Relaxed structures from a DFT study of N on O's site in Al2O3 (C2/m); on the O site with 3 Al at a mean 1.83 Å

They can include metastable forms, forms that only their symmetry keeps from distorting, and reference structures, such as a clean host or a free molecule. Many lattices were held, and may come from another functional. Learned potentials proposed many of the starting structures, and made any amorphous part.

A supercell with the defect (76 Al, 1 N and 113 O atoms, charge +2, net moment 1 μB), relaxed in HSE06:
190
Lattice="1.3533 11.64 -5.4554 -10.4556 5.82 -5.4297 3.1978 7.275 10.8979" pbc="T T T"
Al -8.438 14.553 -9.264
Al -8.435 17.454 -9.268
O -8.048 14.543 -7.551
O -8.028 17.453 -7.56
O -8.057 11.643 -7.536
Al -5.241 15.998 -7.072
Al -5.221 13.093 -7.028
O -4.291 11.631 -6.765
O -4.287 14.555 -6.758
Al -2.434 14.522 -6.513
Al -8.349 10.182 -6.413
Al -8.353 13.096 -6.406
Al -8.349 16.003 -6.426
O -6.521 10.19 -5.782
O -0.609 11.627 -5.821
O -6.511 13.102 -5.779
O -6.507 15.991 -5.791
O -6.517 18.911 -5.801
O -2.579 15.966 -5.215
O -8.519 8.744 -5.056
O -2.599 10.174 -5.088
O -2.599 13.083 -5.092
O -8.516 11.643 -5.039
O -8.518 14.534 -5.049
Al -0.762 10.163 -4.467
Al -0.762 13.028 -4.472
Al -6.666 5.826 -4.439
Al -6.67 8.733 -4.425
Al -6.662 11.645 -4.422
Al -6.678 14.552 -4.429
Al -6.692 17.47 -4.441
Al -6.666 20.367 -4.433
O -4.821 8.73 -4.112
O 1.079 10.182 -4.126
O -4.812 11.662 -4.102
O 1.074 13.081 -4.135
O -4.79 14.583 -4.055
Al -3.903 16.056 -4.088
O -4.845 17.497 -4.13
Al -3.884 7.273 -3.84
Al -3.89 10.191 -3.848
Al -3.857 13.105 -3.806
O -6.983 4.366 -3.312
O -6.972 7.275 -3.299
O -1.08 8.716 -3.335
O -6.964 10.191 -3.291
O -1.089 11.607 -3.318
O -6.955 13.108 -3.291
O -1.086 14.46 -3.338
O -6.97 16.008 -3.301
O -6.971 18.912 -3.296
O -6.981 21.822 -3.304
N -1.618 16.928 -2.933
O -2.884 16.503 -2.605
O -3.443 4.362 -2.169
O -3.484 7.267 -2.118
O -3.492 10.183 -2.137
O -3.488 13.107 -2.078
O -3.472 18.984 -2.087
Al -0.64 8.737 -1.655
Al -0.672 5.81 -1.599
Al -6.581 7.265 -1.592
Al -6.567 10.186 -1.587
Al -0.672 11.629 -1.615
Al -6.547 13.102 -1.594
Al -0.666 14.519 -1.63
Al -6.555 16.01 -1.604
Al -6.547 18.911 -1.598
Al -6.576 21.823 -1.597
O -5.551 17.443 -1.366
Al -0.647 17.413 -1.366
O 0.254 4.359 -1.296
O -5.639 5.803 -1.304
O 0.245 7.272 -1.291
O -5.638 8.72 -1.299
O 0.271 10.185 -1.323
O -5.623 11.642 -1.294
O 0.266 13.077 -1.319
O -5.564 14.573 -1.339
O 0.29 15.96 -1.289
O -5.628 20.374 -1.302
Al -3.794 5.798 -1.038
Al -3.818 8.743 -1.028
Al -3.79 11.595 -0.988
Al 2.111 13.089 -1.003
Al -3.792 20.436 -0.967
Al -3.784 17.618 -0.884
Al -3.832 14.377 -0.784
O -1.954 2.883 -0.394
O -1.962 8.761 -0.425
O -1.966 11.642 -0.354
O -7.845 13.102 -0.36
O -1.996 14.582 -0.404
O -1.96 5.828 -0.283
O -7.86 10.183 -0.345
O -1.999 17.479 -0.254
O -3.955 15.996 0.275
O -3.919 7.231 0.423
O -3.944 10.17 0.372
O 1.951 11.63 0.365
O -3.949 13.048 0.449
O 1.964 14.542 0.367
O -3.959 18.944 0.425
O -3.947 21.83 0.383
Al -2.082 7.422 0.807
Al -2.147 4.233 0.933
Al -2.12 10.212 1.007
Al -8.017 11.633 1.018
Al -2.092 13.067 1.047
Al -2.112 16.012 1.043
Al -2.12 18.936 1.074
O -6.173 8.737 1.344
O -0.287 10.171 1.314
O -6.181 11.63 1.343
O -0.273 13.095 1.318
O -6.151 14.545 1.308
O -0.273 16.012 1.322
O -6.159 17.461 1.31
O -0.272 18.897 1.318
O -6.183 20.378 1.35
O -0.352 4.372 1.379
O -0.346 7.239 1.359
Al 0.635 2.906 1.615
Al 0.647 5.802 1.623
Al 0.637 8.71 1.614
Al -5.237 10.187 1.632
Al 0.657 11.627 1.605
Al 0.672 14.549 1.61
Al -5.236 16.008 1.614
Al 0.686 17.456 1.633
Al -5.24 7.298 1.656
Al -5.272 13.078 1.677
Al -5.265 18.927 1.663
O -2.424 8.701 2.101
O -2.432 14.549 2.13
O -2.419 11.627 2.155
O -2.465 17.451 2.174
O -2.421 20.385 2.162
O 1.062 2.903 3.314
O 1.062 5.808 3.323
O 1.051 8.709 3.31
O -4.82 10.211 3.335
O 1.057 11.625 3.308
O 1.063 14.541 3.316
O -4.848 16.01 3.326
O 1.073 17.449 3.329
O 1.063 20.345 3.297
O -4.832 13.102 3.355
Al -2.047 8.711 3.827
Al -2.019 11.625 3.865
Al -2.029 14.543 3.853
Al -2.031 17.45 3.875
O -1.105 7.245 4.094
O -1.095 10.156 4.12
O -6.988 11.635 4.146
O -1.089 13.087 4.126
O -6.985 14.539 4.138
O -1.089 15.995 4.131
Al 0.755 10.172 4.44
Al 0.76 13.083 4.441
Al 0.784 4.346 4.461
Al 0.772 7.266 4.451
Al -5.147 11.656 4.486
Al -5.151 14.556 4.482
Al 0.756 15.991 4.456
Al 0.747 18.899 4.456
O -3.312 8.73 5.109
O 2.61 10.175 5.06
O -3.311 11.642 5.105
O 2.612 13.072 5.072
O -3.321 14.561 5.099
O 2.59 15.993 5.078
O 0.602 5.824 5.815
O 0.606 8.718 5.802
O 0.612 11.627 5.797
O -5.301 13.098 5.839
O 0.609 14.529 5.815
Al 2.445 8.723 6.429
Al 2.44 11.635 6.432
Al 2.438 14.539 6.434
Al -3.459 10.193 6.46
O -1.621 10.181 6.777
O -1.624 13.095 6.779
Al -0.689 8.721 7.045
Al -0.683 11.639 7.033
O 2.143 7.275 7.572
O 2.152 10.176 7.559
O 2.141 13.084 7.586
Al 2.53 7.266 9.285
Al 2.547 10.17 9.264
